Relaxed structures from a DFT study of these cases:
- CF3C2H4SH adsorbed on amorphous Si3N4 with 4.3 NH2 and 4.3 NH per nm²
- the reaction CF3C2H4SH → C3H4F3S* + H* (by S-H scission, opening one of the surface's Si-N bonds) on amorphous Si3N4 with 4.3 NH2 and 4.3 NH per nm²
- the reaction NH2* + CF3C2H4SH → C3H4F3S* + NH3 on amorphous Si3N4 with 4.3 NH2 and 4.3 NH per nm²

They can include metastable forms and reference structures, such as a clean host or a free molecule. Learned potentials proposed many of the starting structures, and made any amorphous part.

A slab (C3F3H30N45SSi31), relaxed in r2SCAN+rVV10 with the first 39 atoms held:
113
Lattice="10.7284 0 0 0.5929 10.8538 0 0 0 30" pbc="T T F"
H 2.188 4.547 6
H 5.754 2.33 6.18
H 10.494 4.261 6.169
H 3.997 7.335 6.398
H 6.981 8.052 6.417
H 3.483 2.948 6.589
H 6.258 10.457 6.727
H 5.228 4.859 6.786
Si 1.007 4.577 6.898
H 1.956 8.568 7.009
H 10.335 1.802 7.178
N 3.734 6.919 7.282
Si 5.192 1.868 7.478
N 3.711 2.662 7.536
N 8.811 6.255 7.483
H 2.967 10.382 7.474
N 5.474 0.144 7.553
H 8.732 0.884 7.606
H 11.187 8.916 7.608
N 0.959 6.191 7.706
Si 7.428 7.49 7.714
N 8.138 0.096 7.828
Si 4.791 5.75 7.882
Si 2.231 7.385 7.867
N 10.335 8.554 8.019
N 1.193 3.546 8.275
Si 10.277 6.88 8.401
N 3.258 10.443 8.433
Si 10.619 2.415 8.501
N 6.178 6.616 8.522
Si 6.697 0.455 8.707
N 6.376 2.136 8.839
Si 2.889 3.427 8.774
Si 9.291 9.658 8.783
Si 8.696 4.95 8.914
N 7.897 8.588 8.904
N 9.094 3.269 8.985
N 3.942 4.813 9.137
N 2.371 7.853 9.543
Si 2.261 0.795 9.616
N 0.538 1.132 9.557
Si 3.488 9.259 9.627
Si 7.5 3.029 9.837
N 9.794 5.971 9.783
N 7.273 4.739 9.889
N 3.068 2.265 10.008
N 4.982 8.625 10
Si 6.641 8.917 10.041
Si 6.426 6.198 10.216
N 7.1 10.532 10.347
N 9.641 10.517 10.318
Si 3.918 5.094 10.825
N 3.432 10.558 10.805
Si 10.525 0.26 10.892
Si 1.962 7.062 11.1
N 7.037 7.589 11.099
N 5.014 6.28 11.245
N 2.292 5.34 11.27
Si 10.029 5.744 11.439
N 7.798 2.463 11.457
Si 8.421 10.337 11.517
Si 3.643 2.452 11.637
N 4.62 3.794 11.614
Si 4.707 7.94 11.615
N 0.963 9.674 11.608
N 10.522 4.112 11.78
N 11.107 7.047 11.763
N 3.038 7.984 12.14
N 4.738 1.278 12.265
N 10.486 1.356 12.259
Si 9.448 2.776 12.268
Si 4.387 10.705 12.254
Si 1.436 4.257 12.384
Si 10.634 8.571 12.428
N 8.956 8.862 12.381
Si 6.462 1.787 12.544
H 5.096 4.007 12.488
N 8.712 6.013 12.498
Si 7.916 7.506 12.549
N 2.205 2.698 12.605
N 5.265 9.277 12.585
Si 2.145 9.353 12.829
N 7.382 0.393 12.9
Si 1.26 1.37 13.232
H 8.609 5.349 13.255
N 2.94 10.824 13.299
H 5.728 9.112 13.472
H 7.895 10.706 13.749
N 6.25 2.94 13.797
N 9.116 3.21 13.918
N 0.869 8.8 13.871
N 1.355 4.928 13.974
N 7.041 7.621 14.039
H 7.094 3.404 14.116
H 1.33 5.934 14.052
H 9.889 3.733 14.326
H 6.486 6.825 14.325
H 8.878 2.449 14.543
H 5.642 2.693 14.562
H 0.956 8.151 14.638
H 1.951 4.521 14.678
H 7.572 7.957 14.831
H 3.608 1.576 14.955
S 0.69 1.654 15.302
F 5.212 10.23 15.849
H 2.63 10.579 15.77
C 3.384 1.396 16.009
C 2.018 0.741 16.157
C 4.492 0.531 16.542
F 5.691 1.157 16.463
H 3.422 2.35 16.538
H 1.716 0.716 17.205
F 4.313 0.192 17.833

A slab (C3F3H33N46SSi31), relaxed in r2SCAN+rVV10 with the first 39 atoms held:
117
Lattice="10.7284 0 0 0.5929 10.8538 0 0 0 30" pbc="T T F"
H 2.188 4.547 6
H 5.754 2.33 6.18
H 10.494 4.26 6.169
H 3.997 7.335 6.398
H 6.981 8.052 6.418
H 3.483 2.948 6.589
H 6.258 10.457 6.727
H 5.228 4.858 6.786
Si 1.007 4.578 6.898
H 1.956 8.568 7.009
H 10.335 1.802 7.178
N 3.734 6.919 7.282
Si 5.192 1.868 7.478
N 3.711 2.662 7.536
N 8.811 6.255 7.483
H 2.967 10.382 7.474
N 5.474 0.144 7.553
H 8.732 0.884 7.606
H 11.187 8.916 7.608
N 0.959 6.191 7.706
Si 7.428 7.49 7.714
N 8.138 0.096 7.828
Si 4.791 5.75 7.882
Si 2.231 7.385 7.867
N 10.335 8.554 8.019
N 1.193 3.546 8.276
Si 10.277 6.88 8.401
N 3.258 10.443 8.433
Si 10.619 2.415 8.501
N 6.178 6.616 8.522
Si 6.696 0.455 8.708
N 6.376 2.136 8.84
Si 2.89 3.427 8.774
Si 9.291 9.658 8.783
Si 8.696 4.95 8.914
N 7.897 8.588 8.904
N 9.094 3.269 8.985
N 3.942 4.813 9.137
N 2.371 7.853 9.543
Si 2.263 0.795 9.617
N 0.541 1.14 9.56
Si 3.487 9.26 9.628
Si 7.496 3.03 9.839
N 9.802 5.962 9.788
N 7.275 4.742 9.894
N 3.077 2.263 9.999
N 4.979 8.624 9.998
Si 6.636 8.918 10.039
Si 6.422 6.201 10.217
N 7.1 10.531 10.342
N 9.643 10.53 10.31
Si 3.92 5.097 10.821
N 3.429 10.557 10.806
Si 10.525 0.27 10.893
Si 1.964 7.073 11.101
N 7.026 7.594 11.106
N 5.009 6.284 11.245
N 2.295 5.348 11.269
N 7.787 2.459 11.459
Si 10.033 5.747 11.451
Si 8.424 10.339 11.504
Si 3.657 2.449 11.623
N 4.634 3.795 11.599
Si 4.705 7.944 11.62
N 0.967 9.678 11.588
N 10.525 4.115 11.832
N 11.111 7.053 11.763
N 3.032 7.996 12.144
N 4.742 1.267 12.237
N 10.485 1.356 12.268
Si 9.43 2.77 12.278
Si 4.378 10.706 12.263
Si 1.461 4.26 12.376
Si 10.634 8.582 12.41
N 8.961 8.862 12.353
Si 6.45 1.769 12.544
H 5.104 4.022 12.469
N 8.727 6.029 12.519
Si 7.916 7.515 12.548
N 2.227 2.706 12.585
N 5.25 9.276 12.598
Si 2.139 9.38 12.825
N 7.383 0.381 12.894
Si 1.27 1.405 13.229
H 8.567 5.322 13.228
N 2.939 10.84 13.307
H 5.82 9.131 13.426
H 7.866 10.67 13.723
N 6.195 2.843 13.842
N 9.004 3.199 13.908
N 0.847 8.841 13.86
N 1.588 4.996 13.952
H 1.159 5.911 14.033
N 7.052 7.676 14.043
H 6.889 3.488 14.184
H 6.386 6.941 14.282
H 8.526 2.461 14.413
H 5.38 2.767 14.429
H 9.85 3.4 14.432
H 3.553 5.176 14.451
H 1.283 4.397 14.712
H 0.902 8.249 14.675
N 0.794 1.847 14.835
H 7.664 7.818 14.838
H 3.273 7.898 14.97
H 10.755 1.287 15.189
S 4.64 5.314 15.276
H 1.561 1.748 15.492
H 4.719 8.286 15.892
C 3.721 7.85 15.966
C 3.783 6.406 16.448
F 2.87 9.995 16.498
H 2.781 6.008 16.608
C 2.905 8.711 16.89
F 1.618 8.287 16.963
H 4.321 6.338 17.393
F 3.383 8.695 18.153
